Relaxed structures from a DFT study of the reaction O-SiHCl2* + H2O → O-SiHCl(OH)* + HCl (co-reactant's ligand exchange; following O-H* + SiHCl3 → O-SiHCl2* + HCl; the grafted Si is bonded to one O of the surface) on amorphous SiO2 with 4.1 OH per nm²

They can include metastable forms and reference structures, such as a clean host or a free molecule. Learned potentials proposed many of the starting structures, and made any amorphous part.

A slab (Cl2H12O60Si30), relaxed in r2SCAN+rVV10 with the first 34 atoms held:
104
Lattice="12.0481 0 0 -0.1842 12.0409 0 0 0 25" pbc="T T F"
H 6.495 8.504 6
H 1.397 2.37 6.221
H 5.891 4.253 6.189
H 11.44 11.547 6.235
O 0.269 11.591 6.618
O 0.771 2.226 6.933
O 8.161 3.645 7.092
H 10.633 4.226 7.212
Si 6.606 3.958 7.436
Si 6.571 8.685 7.449
Si 0.771 0.764 7.654
O 7.192 10.182 7.744
H 2.94 4.14 7.884
Si 9.444 3.98 8.027
O 5.941 2.668 8.148
O 7.549 7.546 8.092
O 5.076 8.57 8.086
O 2.237 0.405 8.21
O 6.488 5.182 8.481
O 9.145 0.083 8.704
O 11.695 0.874 8.784
O 9.067 5.368 8.81
O 3.884 10.753 8.875
O 9.703 2.679 8.951
Si 7.654 6.183 8.968
Si 7.948 10.878 9.001
Si 3.326 0.06 9.347
Si 10.2 1.178 9.301
Si 4.285 9.267 9.312
O 8.806 9.659 9.647
O 2.968 8.441 9.835
O 6.863 11.426 10.101
O 5.329 9.28 10.562
O 2.308 11.819 10.685
Si 3.014 4.294 9.329
O 3.01 5.89 9.459
O 4.471 1.164 9.661
Si 5.365 2.515 9.669
O 4.383 3.747 9.988
O 1.805 3.59 10.152
O 7.322 6.419 10.536
Si 2.851 7.02 10.571
O 6.529 2.624 10.809
O 10.353 1.096 10.902
Si 9.196 9.474 11.216
O 1.405 6.788 11.274
O 10.683 9.997 11.504
O 11.731 3.276 11.557
O 4.134 7.028 11.575
Si 1.301 3.309 11.668
O 9.001 7.961 11.714
Si 7.106 11.493 11.705
O 9.042 3.183 11.775
Si 10.45 2.366 11.911
Si 4.961 8.4 11.91
O 7.967 0.864 12.033
Si 7.608 2.436 12.009
Si 7.656 7.082 11.966
Si 2.014 0.28 12.142
O 8.182 10.366 12.105
O 1.953 1.913 12.213
O 0.335 11.787 12.38
O 6.408 7.999 12.488
O 1.697 4.573 12.638
Si 1.177 6.119 12.739
O 5.865 11.328 12.727
O 3.968 9.259 12.845
Si 11.434 10.569 12.813
O 7.939 6.051 13.17
O 11.712 6.136 13.342
O 2.762 11.618 13.271
O 10.716 1.824 13.404
O 0.239 9.312 13.361
O 7.131 2.76 13.52
O 1.965 7.163 13.713
O 10.379 11.218 13.89
Si 3.371 10.272 13.958
Si 1.176 8.444 14.369
Si 5.949 11.282 14.381
Si 10.281 0.688 14.458
H 8.013 10.413 14.506
Si 8.235 6.465 14.729
O 9.701 7.192 14.75
O 8.738 0.933 14.809
Si 11.19 6.602 14.833
Si 7.377 1.856 14.876
O 2.293 9.48 14.882
O 7.129 10.266 14.862
O 4.572 10.676 14.939
O 6.22 0.734 14.951
H 7.026 8.343 15.139
O 7.106 7.404 15.363
O 0.148 7.751 15.418
Cl 1.297 2.928 15.564
O 8.35 5.115 15.63
O 11.164 0.881 15.8
H 11.822 4.665 15.831
O 11.106 5.313 15.827
H 9.259 4.942 15.926
H 7.545 3.707 16.066
O 7.322 2.762 16.184
Si 0.383 1.414 16.624
Cl 1.556 11.975 16.866
H 12.013 1.947 17.921

A slab (Cl2H12O60Si30), relaxed in r2SCAN+rVV10 with the first 34 atoms held:
104
Lattice="12.0481 0 0 -0.1842 12.0409 0 0 0 25" pbc="T T F"
H 6.495 8.504 6
H 1.397 2.37 6.221
H 5.891 4.253 6.189
H 11.44 11.547 6.236
O 0.269 11.59 6.618
O 0.771 2.226 6.933
O 8.161 3.645 7.092
H 10.634 4.226 7.212
Si 6.606 3.958 7.436
Si 6.571 8.685 7.449
Si 0.771 0.764 7.654
O 7.192 10.182 7.744
H 2.94 4.14 7.884
Si 9.444 3.98 8.027
O 5.941 2.668 8.148
O 7.549 7.546 8.092
O 5.076 8.57 8.086
O 2.237 0.405 8.21
O 6.488 5.182 8.481
O 9.145 0.083 8.704
O 11.695 0.874 8.784
O 9.067 5.368 8.81
O 3.884 10.753 8.875
O 9.703 2.679 8.951
Si 7.654 6.183 8.968
Si 7.948 10.878 9
Si 3.326 0.06 9.346
Si 10.2 1.178 9.301
Si 4.285 9.267 9.312
O 8.806 9.659 9.647
O 2.968 8.441 9.835
O 6.863 11.426 10.101
O 5.329 9.28 10.562
O 2.308 11.819 10.685
Si 3.017 4.296 9.332
O 3.013 5.892 9.462
O 4.471 1.164 9.66
Si 5.368 2.514 9.671
O 4.387 3.747 9.988
O 1.808 3.597 10.162
O 7.32 6.42 10.535
Si 2.853 7.021 10.575
O 6.53 2.616 10.815
O 10.355 1.095 10.902
Si 9.2 9.466 11.211
O 1.412 6.789 11.286
O 10.692 9.984 11.475
O 11.732 3.278 11.561
O 4.137 7.03 11.578
Si 1.301 3.315 11.677
O 9.003 7.955 11.713
Si 7.112 11.487 11.704
O 9.046 3.177 11.778
Si 10.455 2.362 11.914
Si 4.963 8.403 11.912
O 7.973 0.857 12.041
Si 7.613 2.43 12.015
Si 7.655 7.08 11.966
Si 2.013 0.285 12.141
O 8.188 10.359 12.1
O 1.952 1.918 12.22
O 0.334 11.789 12.37
O 6.41 8.001 12.489
O 1.692 4.576 12.654
O 5.871 11.318 12.727
Si 1.18 6.126 12.753
O 3.966 9.26 12.847
Si 11.437 10.562 12.784
O 7.935 6.043 13.166
O 0.253 9.314 13.331
O 2.766 11.629 13.269
O 10.726 1.813 13.405
O 11.714 6.154 13.353
O 7.145 2.751 13.529
O 1.969 7.173 13.727
O 10.354 11.196 13.841
Si 3.374 10.281 13.955
Si 10.296 0.658 14.441
Si 1.178 8.463 14.363
Si 5.963 11.27 14.379
H 8.014 10.367 14.475
Si 8.237 6.453 14.726
O 9.69 7.207 14.736
O 8.771 0.946 14.841
Si 11.185 6.635 14.836
Si 7.395 1.852 14.887
O 2.283 9.51 14.882
O 7.136 10.244 14.854
O 4.577 10.68 14.937
O 6.25 0.718 14.953
H 7.015 8.316 15.148
O 7.098 7.376 15.369
O 0.137 7.794 15.412
O 8.375 5.099 15.618
O 11.258 0.744 15.743
Cl 1.249 2.928 15.833
H 9.282 4.947 15.936
O 11.098 5.372 15.855
H 11.838 4.763 15.965
H 7.558 3.698 16.08
O 7.308 2.76 16.191
Si 12.018 1.653 16.824
H 0.761 0.817 17.726
Cl 10.683 2.764 17.874

A slab (Cl2H14O61Si30), relaxed in r2SCAN+rVV10 with the first 34 atoms held:
107
Lattice="12.0481 0 0 -0.1842 12.0409 0 0 0 25" pbc="T T F"
H 6.495 8.504 6
H 1.397 2.37 6.221
H 5.891 4.253 6.189
H 11.44 11.547 6.236
O 0.269 11.59 6.618
O 0.771 2.226 6.933
O 8.161 3.645 7.092
H 10.634 4.226 7.212
Si 6.606 3.958 7.436
Si 6.571 8.685 7.449
Si 0.771 0.764 7.654
O 7.192 10.182 7.744
H 2.94 4.14 7.884
Si 9.444 3.98 8.027
O 5.941 2.668 8.148
O 7.549 7.546 8.092
O 5.076 8.57 8.086
O 2.237 0.405 8.21
O 6.488 5.182 8.481
O 9.145 0.083 8.704
O 11.695 0.874 8.784
O 9.067 5.368 8.81
O 3.884 10.753 8.875
O 9.703 2.679 8.951
Si 7.654 6.183 8.968
Si 7.948 10.878 9
Si 3.326 0.06 9.346
Si 10.2 1.178 9.301
Si 4.285 9.267 9.312
O 8.806 9.659 9.647
O 2.968 8.441 9.835
O 6.863 11.426 10.101
O 5.329 9.28 10.562
O 2.308 11.819 10.685
Si 3.028 4.299 9.327
O 3.036 5.895 9.447
O 4.47 1.165 9.661
Si 5.37 2.511 9.67
O 4.391 3.745 9.991
O 1.818 3.601 10.157
O 7.32 6.417 10.535
Si 2.861 7.016 10.566
O 6.531 2.614 10.811
O 10.355 1.098 10.902
Si 9.196 9.467 11.214
O 1.415 6.755 11.258
O 11.731 3.283 11.538
O 10.683 9.991 11.497
O 4.138 7.029 11.577
Si 1.298 3.31 11.661
O 9.002 7.954 11.708
Si 7.109 11.489 11.707
O 9.04 3.184 11.771
Si 10.451 2.374 11.902
Si 4.965 8.402 11.913
O 7.975 0.859 12.038
Si 7.61 2.431 12.012
Si 7.657 7.077 11.967
Si 2.01 0.274 12.143
O 8.181 10.359 12.103
O 1.939 1.914 12.23
O 0.331 11.783 12.374
O 6.412 7.998 12.488
O 1.69 4.558 12.663
Si 1.169 6.12 12.734
O 5.868 11.328 12.73
Si 11.43 10.564 12.807
O 3.974 9.259 12.85
O 7.939 6.042 13.166
O 11.704 6.146 13.316
O 2.76 11.615 13.269
O 10.731 1.839 13.396
O 0.231 9.314 13.367
O 7.136 2.757 13.522
O 1.963 7.169 13.696
O 10.366 11.226 13.869
Si 3.368 10.269 13.963
Si 10.294 0.696 14.445
Si 1.168 8.438 14.372
Si 5.953 11.279 14.384
H 8.016 10.402 14.53
H 1.518 3.526 14.742
Si 8.245 6.452 14.728
O 9.7 7.201 14.733
O 8.763 0.959 14.829
Si 11.182 6.582 14.825
Si 7.385 1.864 14.885
O 2.286 9.478 14.88
O 7.125 10.257 14.867
O 4.569 10.686 14.94
O 6.24 0.73 14.955
H 0.43 2.549 15.232
H 7.022 8.314 15.154
O 0.859 3.392 15.432
O 7.103 7.373 15.368
O 0.148 7.728 15.41
O 8.387 5.098 15.618
O 11.263 0.93 15.73
H 11.796 4.58 15.689
O 11.102 5.283 15.782
H 9.313 4.936 15.885
H 7.574 3.71 16.079
O 7.309 2.773 16.187
Cl 1.91 0.247 16.751
Si 11.945 0.221 17.025
Cl 11.108 10.343 17.156
H 11.598 0.964 18.238

A slab (Cl2H14O61Si30), relaxed in r2SCAN+rVV10 with the first 34 atoms held:
107
Lattice="12.0481 0 0 -0.1842 12.0409 0 0 0 25" pbc="T T F"
H 6.495 8.504 6
H 1.397 2.37 6.221
H 5.891 4.253 6.189
H 11.44 11.547 6.236
O 0.269 11.59 6.618
O 0.771 2.226 6.933
O 8.161 3.645 7.092
H 10.634 4.226 7.212
Si 6.606 3.958 7.436
Si 6.571 8.685 7.449
Si 0.771 0.764 7.654
O 7.192 10.182 7.744
H 2.94 4.14 7.884
Si 9.444 3.98 8.027
O 5.941 2.668 8.148
O 7.549 7.546 8.092
O 5.076 8.57 8.086
O 2.237 0.405 8.21
O 6.488 5.182 8.481
O 9.145 0.083 8.704
O 11.695 0.874 8.784
O 9.067 5.368 8.81
O 3.884 10.753 8.875
O 9.703 2.679 8.951
Si 7.654 6.183 8.968
Si 7.948 10.878 9
Si 3.326 0.06 9.346
Si 10.2 1.178 9.301
Si 4.285 9.267 9.312
O 8.806 9.659 9.647
O 2.968 8.441 9.835
O 6.863 11.426 10.101
O 5.329 9.28 10.562
O 2.308 11.819 10.685
Si 3.026 4.301 9.327
O 3.032 5.897 9.449
O 4.47 1.165 9.661
Si 5.369 2.513 9.67
O 4.389 3.746 9.99
O 1.816 3.605 10.159
O 7.321 6.418 10.535
Si 2.861 7.017 10.57
O 6.531 2.619 10.808
O 10.355 1.098 10.901
Si 9.196 9.469 11.215
O 1.419 6.754 11.27
O 11.729 3.284 11.539
O 10.684 9.991 11.498
O 4.139 7.029 11.577
Si 1.296 3.311 11.663
O 9 7.957 11.711
Si 7.109 11.493 11.705
O 9.042 3.185 11.775
Si 10.451 2.372 11.903
Si 4.965 8.403 11.913
O 7.975 0.863 12.031
Si 7.609 2.434 12.011
Si 7.657 7.077 11.968
Si 2.009 0.276 12.143
O 8.183 10.364 12.105
O 1.938 1.915 12.228
O 0.33 11.785 12.369
O 6.411 7.999 12.489
O 1.686 4.555 12.672
Si 1.173 6.119 12.747
O 5.867 11.333 12.727
O 3.971 9.262 12.846
Si 11.435 10.563 12.806
O 7.94 6.042 13.166
O 11.709 6.148 13.332
O 2.757 11.619 13.272
O 10.737 1.83 13.394
O 0.243 9.314 13.358
O 7.128 2.757 13.519
O 1.966 7.168 13.709
O 10.374 11.218 13.876
Si 3.37 10.271 13.961
Si 10.286 0.691 14.437
Si 1.171 8.443 14.375
H 7.997 10.367 14.445
Si 5.952 11.281 14.382
H 1.426 3.459 14.702
Si 8.249 6.445 14.73
O 9.701 7.199 14.737
O 8.747 0.943 14.801
Si 11.186 6.588 14.839
Si 7.38 1.86 14.879
O 2.29 9.483 14.882
O 7.131 10.26 14.854
O 4.57 10.683 14.938
O 6.23 0.731 14.955
H 7.015 8.301 15.154
H 0.424 2.516 15.405
O 7.105 7.363 15.373
O 0.142 7.751 15.415
O 0.862 3.375 15.479
O 8.395 5.089 15.614
O 11.224 0.916 15.747
H 11.8 4.586 15.725
O 11.113 5.296 15.803
H 9.319 4.937 15.895
H 7.591 3.701 16.078
O 7.33 2.762 16.186
Si 11.328 0.336 17.27
Cl 0.696 11.135 17.351
H 9.923 11.643 17.624
Cl 11.599 1.913 18.506

A slab (Cl2H14O61Si30), relaxed in r2SCAN+rVV10 with the first 34 atoms held:
107
Lattice="12.0481 0 0 -0.1842 12.0409 0 0 0 25" pbc="T T F"
H 6.495 8.504 6
H 1.397 2.37 6.221
H 5.891 4.253 6.189
H 11.44 11.547 6.236
O 0.269 11.59 6.618
O 0.771 2.226 6.933
O 8.161 3.645 7.092
H 10.634 4.226 7.212
Si 6.606 3.958 7.436
Si 6.571 8.685 7.449
Si 0.771 0.764 7.654
O 7.192 10.182 7.744
H 2.94 4.14 7.884
Si 9.444 3.98 8.027
O 5.941 2.668 8.148
O 7.549 7.546 8.092
O 5.076 8.57 8.086
O 2.237 0.405 8.21
O 6.488 5.182 8.481
O 9.145 0.083 8.704
O 11.695 0.874 8.784
O 9.067 5.368 8.81
O 3.884 10.753 8.875
O 9.703 2.679 8.951
Si 7.654 6.183 8.968
Si 7.948 10.878 9
Si 3.326 0.06 9.346
Si 10.2 1.178 9.301
Si 4.285 9.267 9.312
O 8.806 9.659 9.647
O 2.968 8.441 9.835
O 6.863 11.426 10.101
O 5.329 9.28 10.562
O 2.308 11.819 10.685
Si 3.015 4.296 9.332
O 3.015 5.892 9.469
O 4.471 1.164 9.66
Si 5.369 2.512 9.673
O 4.382 3.743 9.989
O 1.799 3.607 10.159
O 7.32 6.417 10.538
Si 2.853 7.024 10.577
O 6.525 2.615 10.823
O 10.352 1.092 10.901
Si 9.205 9.464 11.205
O 1.408 6.797 11.286
O 10.706 9.969 11.448
O 11.722 3.277 11.565
O 4.13 7.038 11.588
Si 1.29 3.32 11.672
O 9.01 7.95 11.707
Si 7.116 11.472 11.714
O 9.04 3.172 11.784
Si 10.448 2.354 11.919
Si 4.96 8.411 11.916
O 7.97 0.849 12.044
Si 7.609 2.418 12.021
Si 7.657 7.089 11.964
Si 2.004 0.296 12.13
O 8.198 10.353 12.089
O 1.949 1.927 12.214
O 0.324 11.799 12.331
O 6.406 7.999 12.491
O 1.677 4.581 12.653
Si 1.171 6.13 12.748
Si 11.446 10.562 12.75
O 5.885 11.301 12.752
O 3.965 9.271 12.853
O 7.945 6.067 13.18
O 11.7 6.165 13.344
O 0.271 9.316 13.301
O 2.739 11.637 13.266
O 10.72 1.8 13.406
O 7.152 2.734 13.542
O 1.958 7.166 13.737
O 10.379 11.184 13.814
Si 3.361 10.3 13.951
Si 1.178 8.472 14.35
Si 10.31 0.627 14.438
Si 5.966 11.257 14.409
Si 8.228 6.487 14.735
Si 11.187 6.642 14.827
O 9.693 7.244 14.768
O 8.796 0.932 14.865
Si 7.423 1.838 14.899
O 2.277 9.515 14.881
O 7.068 10.181 14.875
O 4.539 10.729 14.937
O 6.285 0.702 14.993
H 6.969 8.347 15.068
H 7.919 10.339 15.343
O 7.113 7.434 15.379
O 0.12 7.82 15.4
O 8.361 5.149 15.649
O 11.303 0.727 15.719
H 9.702 9.228 15.715
Cl 1.243 2.963 15.788
O 11.1 5.383 15.849
H 11.817 4.739 15.914
H 9.271 4.975 15.946
H 7.568 3.706 16.07
O 7.348 2.763 16.195
O 9.34 9.969 16.222
Si 0.004 1.651 16.787
H 9.057 9.573 17.053
H 0.83 0.844 17.684
Cl 10.705 2.737 17.854

A slab (Cl2H14O61Si30), relaxed in r2SCAN+rVV10 with the first 34 atoms held:
107
Lattice="12.0481 0 0 -0.1842 12.0409 0 0 0 25" pbc="T T F"
H 6.495 8.504 6
H 1.397 2.37 6.221
H 5.891 4.253 6.189
H 11.44 11.547 6.236
O 0.269 11.59 6.618
O 0.771 2.226 6.933
O 8.161 3.645 7.092
H 10.634 4.226 7.212
Si 6.606 3.958 7.436
Si 6.571 8.685 7.449
Si 0.771 0.764 7.654
O 7.192 10.182 7.744
H 2.94 4.14 7.884
Si 9.444 3.98 8.027
O 5.941 2.668 8.148
O 7.549 7.546 8.092
O 5.076 8.57 8.086
O 2.237 0.405 8.21
O 6.488 5.182 8.481
O 9.145 0.083 8.704
O 11.695 0.874 8.784
O 9.067 5.368 8.81
O 3.884 10.753 8.875
O 9.703 2.679 8.951
Si 7.654 6.183 8.968
Si 7.948 10.878 9
Si 3.326 0.06 9.346
Si 10.2 1.178 9.301
Si 4.285 9.267 9.312
O 8.806 9.659 9.647
O 2.968 8.441 9.835
O 6.863 11.426 10.101
O 5.329 9.28 10.562
O 2.308 11.819 10.685
Si 3.014 4.296 9.33
O 3.005 5.892 9.465
O 4.471 1.165 9.662
Si 5.366 2.516 9.669
O 4.385 3.748 9.988
O 1.807 3.587 10.151
O 7.323 6.42 10.535
Si 2.851 7.021 10.579
O 6.534 2.623 10.805
O 10.357 1.098 10.903
Si 9.2 9.472 11.212
O 1.418 6.785 11.302
O 10.687 10.002 11.484
O 11.737 3.277 11.562
O 4.142 7.028 11.575
Si 1.306 3.315 11.669
O 9.007 7.959 11.711
Si 7.111 11.491 11.705
O 9.049 3.178 11.787
Si 10.46 2.363 11.919
Si 4.968 8.4 11.911
O 7.973 0.862 12.031
Si 7.612 2.434 12.006
Si 7.662 7.081 11.965
Si 2.019 0.286 12.14
O 8.184 10.361 12.104
O 1.96 1.919 12.219
O 0.341 11.793 12.382
O 6.416 8 12.489
O 1.708 4.57 12.643
O 5.872 11.329 12.731
Si 1.196 6.119 12.776
Si 11.435 10.573 12.794
O 3.979 9.253 12.857
O 7.944 6.044 13.164
O 0.243 9.319 13.341
O 2.786 11.624 13.251
O 10.738 1.818 13.412
O 11.731 6.154 13.37
O 7.121 2.757 13.513
O 1.985 7.191 13.726
O 10.366 11.212 13.863
Si 3.379 10.282 13.954
Si 1.179 8.467 14.362
Si 5.958 11.282 14.384
Si 10.282 0.677 14.452
H 8.008 10.38 14.474
Si 8.258 6.454 14.722
O 9.703 7.217 14.725
O 8.743 0.949 14.804
Si 7.378 1.863 14.873
Si 11.195 6.63 14.854
O 2.279 9.523 14.882
O 7.134 10.262 14.864
O 4.576 10.685 14.943
O 6.227 0.734 14.959
H 7.025 8.307 15.146
O 7.114 7.37 15.372
O 0.153 7.795 15.424
H 1.978 3.827 15.618
O 8.408 5.099 15.611
O 1.649 4.729 15.714
O 11.159 0.805 15.802
Cl 2.039 1.408 15.846
H 9.321 4.953 15.924
O 11.106 5.377 15.88
H 11.966 4.936 16.036
H 7.592 3.709 16.057
O 7.306 2.779 16.173
H 2.279 5.176 16.286
Si 0.283 1.061 16.856
H 0.297 11.939 17.722
Cl 11.898 2.694 17.984

A slab (Cl2H12O60Si30), relaxed in r2SCAN+rVV10 with the first 34 atoms held:
104
Lattice="12.0481 0 0 -0.1842 12.0409 0 0 0 25" pbc="T T F"
H 6.495 8.504 6
H 1.397 2.37 6.221
H 5.891 4.253 6.189
H 11.44 11.547 6.236
O 0.269 11.59 6.618
O 0.771 2.226 6.933
O 8.161 3.645 7.092
H 10.634 4.226 7.212
Si 6.606 3.958 7.436
Si 6.571 8.685 7.449
Si 0.771 0.764 7.654
O 7.192 10.182 7.744
H 2.94 4.14 7.884
Si 9.444 3.98 8.027
O 5.941 2.668 8.148
O 7.549 7.546 8.092
O 5.076 8.57 8.086
O 2.237 0.405 8.21
O 6.488 5.182 8.481
O 9.145 0.083 8.704
O 11.695 0.874 8.784
O 9.067 5.368 8.81
O 3.884 10.753 8.875
O 9.703 2.679 8.951
Si 7.654 6.183 8.968
Si 7.948 10.878 9
Si 3.326 0.06 9.346
Si 10.2 1.178 9.301
Si 4.285 9.267 9.312
O 8.806 9.659 9.647
O 2.968 8.441 9.835
O 6.863 11.426 10.101
O 5.329 9.28 10.562
O 2.308 11.819 10.685
Si 3.015 4.297 9.33
O 3.01 5.893 9.465
O 4.471 1.166 9.662
Si 5.366 2.517 9.67
O 4.385 3.749 9.987
O 1.809 3.592 10.156
O 7.335 6.406 10.544
Si 2.846 7.022 10.577
O 6.53 2.633 10.809
O 10.363 1.095 10.9
Si 9.194 9.47 11.215
O 1.404 6.789 11.285
O 10.69 9.98 11.476
O 11.74 3.277 11.562
O 4.128 7.034 11.584
Si 1.308 3.314 11.674
O 9 7.959 11.723
Si 7.114 11.499 11.705
O 9.059 3.191 11.755
Si 10.461 2.365 11.908
Si 4.959 8.404 11.911
O 7.984 0.871 12.009
Si 7.627 2.442 11.992
Si 7.656 7.081 11.973
Si 2.01 0.285 12.138
O 8.181 10.367 12.101
O 1.958 1.917 12.217
O 0.33 11.79 12.354
O 6.408 8.002 12.477
O 1.701 4.575 12.647
O 5.87 11.372 12.736
Si 1.172 6.12 12.751
Si 11.453 10.55 12.776
O 3.982 9.27 12.857
O 7.922 6.078 13.213
O 11.709 6.142 13.349
O 0.279 9.307 13.314
O 2.75 11.623 13.273
O 10.714 1.814 13.402
O 7.184 2.764 13.515
O 1.971 7.158 13.727
O 10.393 11.18 13.855
Si 3.367 10.281 13.961
Si 10.308 0.644 14.429
Si 1.175 8.444 14.364
Si 5.934 11.349 14.388
H 8.032 10.656 14.693
O 8.748 0.839 14.763
Si 8.166 6.586 14.753
O 9.7 7.109 14.816
Si 7.449 1.851 14.858
Si 11.206 6.559 14.868
O 2.287 9.491 14.886
O 7.135 10.366 14.891
O 4.563 10.722 14.937
O 6.224 0.8 14.967
H 7.155 8.641 15.077
O 7.148 7.692 15.298
O 0.127 7.777 15.403
Cl 1.379 2.783 15.682
O 11.209 0.777 15.762
O 7.928 5.326 15.77
H -0.065 4.711 15.915
O 11.219 5.292 15.861
H 7.756 3.713 15.985
O 7.557 2.767 16.152
H 7.546 5.627 16.6
Si 0.134 1.558 16.771
H 0.963 0.604 17.509
Cl 11.105 2.695 18.054

A slab (ClH13O61Si30), relaxed in r2SCAN+rVV10 with the first 34 atoms held:
105
Lattice="12.0481 0 0 -0.1842 12.0409 0 0 0 25" pbc="T T F"
H 6.495 8.504 6
H 1.397 2.37 6.221
H 5.891 4.253 6.189
H 11.44 11.547 6.236
O 0.269 11.59 6.618
O 0.771 2.226 6.933
O 8.161 3.645 7.092
H 10.634 4.226 7.212
Si 6.606 3.958 7.436
Si 6.571 8.685 7.449
Si 0.771 0.764 7.654
O 7.192 10.182 7.744
H 2.94 4.14 7.884
Si 9.444 3.98 8.027
O 5.941 2.668 8.148
O 7.549 7.546 8.092
O 5.076 8.57 8.086
O 2.237 0.405 8.21
O 6.488 5.182 8.481
O 9.145 0.083 8.704
O 11.695 0.874 8.784
O 9.067 5.368 8.81
O 3.884 10.753 8.875
O 9.703 2.679 8.951
Si 7.654 6.183 8.968
Si 7.948 10.878 9
Si 3.326 0.06 9.346
Si 10.2 1.178 9.301
Si 4.285 9.267 9.312
O 8.806 9.659 9.647
O 2.968 8.441 9.835
O 6.863 11.426 10.101
O 5.329 9.28 10.562
O 2.308 11.819 10.685
Si 3.009 4.297 9.333
O 3.001 5.892 9.471
O 4.472 1.165 9.663
Si 5.364 2.518 9.67
O 4.38 3.748 9.987
O 1.803 3.594 10.163
O 7.318 6.419 10.535
Si 2.849 7.024 10.583
O 6.53 2.638 10.811
O 10.357 1.093 10.901
Si 9.203 9.466 11.21
O 1.414 6.794 11.306
O 10.701 9.971 11.465
O 11.735 3.27 11.577
O 4.136 7.035 11.583
Si 1.304 3.312 11.682
O 9 7.956 11.711
Si 7.117 11.491 11.704
O 9.056 3.178 11.788
Si 10.46 2.35 11.924
Si 4.964 8.406 11.914
O 7.975 0.867 12.011
Si 7.618 2.438 12
Si 7.653 7.081 11.964
Si 2.017 0.286 12.14
O 8.198 10.369 12.102
O 1.959 1.917 12.223
O 0.338 11.784 12.351
O 6.412 8.007 12.488
O 1.697 4.571 12.658
O 5.885 11.342 12.743
Si 1.185 6.119 12.772
Si 11.469 10.537 12.765
O 3.979 9.269 12.855
O 7.926 6.044 13.166
O 0.307 9.293 13.282
O 2.766 11.629 13.269
O 10.728 1.782 13.409
O 11.722 6.147 13.374
O 7.148 2.74 13.524
O 1.984 7.154 13.752
O 10.409 11.15 13.852
Si 3.374 10.287 13.961
Si 10.314 0.608 14.435
Si 1.195 8.457 14.36
Si 5.957 11.286 14.396
H 8.006 10.388 14.519
Si 8.234 6.473 14.721
O 9.683 7.23 14.712
O 8.75 0.834 14.751
Si 7.438 1.81 14.844
Si 11.178 6.653 14.845
O 2.292 9.508 14.888
O 7.121 10.253 14.877
O 4.57 10.7 14.945
O 6.242 0.739 14.985
H 7.01 8.335 15.145
O 7.092 7.394 15.36
O 0.128 7.823 15.403
O 8.371 5.123 15.623
O 11.173 0.743 15.794
O 11.054 5.428 15.893
H 7.661 3.7 15.986
H 9.28 4.987 15.958
H 11.753 4.788 16.083
O 7.565 2.73 16.157
Cl 0.973 2.979 16.506
H 9.217 2.61 16.937
Si 11.38 1.815 16.993
O 10.144 2.835 17.148
H 11.724 1.093 18.22

A slab (ClH13O61Si30), relaxed in r2SCAN+rVV10 with the first 34 atoms held:
105
Lattice="12.0481 0 0 -0.1842 12.0409 0 0 0 25" pbc="T T F"
H 6.495 8.504 6
H 1.397 2.37 6.221
H 5.891 4.253 6.189
H 11.44 11.547 6.236
O 0.269 11.59 6.618
O 0.771 2.226 6.933
O 8.161 3.645 7.092
H 10.634 4.226 7.212
Si 6.606 3.958 7.436
Si 6.571 8.685 7.449
Si 0.771 0.764 7.654
O 7.192 10.182 7.744
H 2.94 4.14 7.884
Si 9.444 3.98 8.027
O 5.941 2.668 8.148
O 7.549 7.546 8.092
O 5.076 8.57 8.086
O 2.237 0.405 8.21
O 6.488 5.182 8.481
O 9.145 0.083 8.704
O 11.695 0.874 8.784
O 9.067 5.368 8.81
O 3.884 10.753 8.875
O 9.703 2.679 8.951
Si 7.654 6.183 8.968
Si 7.948 10.878 9
Si 3.326 0.06 9.346
Si 10.2 1.178 9.301
Si 4.285 9.267 9.312
O 8.806 9.659 9.647
O 2.968 8.441 9.835
O 6.863 11.426 10.101
O 5.329 9.28 10.562
O 2.308 11.819 10.685
Si 3.029 4.301 9.328
O 3.032 5.897 9.447
O 4.468 1.166 9.661
Si 5.37 2.513 9.671
O 4.393 3.749 9.989
O 1.823 3.607 10.168
O 7.324 6.417 10.536
Si 2.862 7.016 10.57
O 6.529 2.615 10.814
O 10.353 1.093 10.9
Si 9.198 9.473 11.215
O 1.422 6.748 11.273
O 11.729 3.279 11.53
O 10.682 10.003 11.506
O 4.143 7.028 11.576
Si 1.295 3.31 11.667
O 9.008 7.958 11.707
Si 7.109 11.491 11.706
O 9.041 3.185 11.762
Si 10.448 2.37 11.898
Si 4.969 8.401 11.913
O 7.974 0.861 12.038
Si 7.612 2.433 12.013
Si 7.663 7.08 11.965
Si 2.014 0.275 12.143
O 8.18 10.36 12.103
O 1.94 1.916 12.238
O 0.336 11.787 12.381
O 6.417 8 12.485
O 1.672 4.549 12.685
O 5.868 11.331 12.729
Si 1.173 6.116 12.751
Si 11.431 10.572 12.818
O 3.979 9.253 12.855
O 7.947 6.05 13.169
O 11.707 6.148 13.339
O 2.775 11.613 13.256
O 10.727 1.836 13.387
O 0.239 9.315 13.36
O 7.148 2.76 13.526
O 1.964 7.168 13.713
O 10.381 11.23 13.892
Si 3.377 10.272 13.961
Si 1.174 8.449 14.373
Si 5.959 11.285 14.383
Si 10.315 0.707 14.463
H 8.025 10.421 14.53
Si 8.241 6.47 14.73
O 9.7 7.21 14.746
O 8.775 0.959 14.834
H 1.327 3.145 14.833
Si 11.185 6.604 14.838
Si 7.401 1.864 14.887
O 2.29 9.49 14.881
O 7.134 10.263 14.862
O 4.576 10.689 14.94
O 6.25 0.735 14.954
H 7.029 8.343 15.142
O 7.101 7.401 15.357
O 0.146 7.755 15.418
O 0.705 3.153 15.569
O 8.366 5.121 15.63
H 11.759 4.589 15.733
O 11.259 0.913 15.757
O 11.106 5.312 15.814
H 9.283 4.96 15.917
H 7.562 3.717 16.076
O 7.324 2.775 16.189
Cl 2.115 0.64 16.378
Si 0.421 1.765 16.405
H 0.066 2.157 17.767
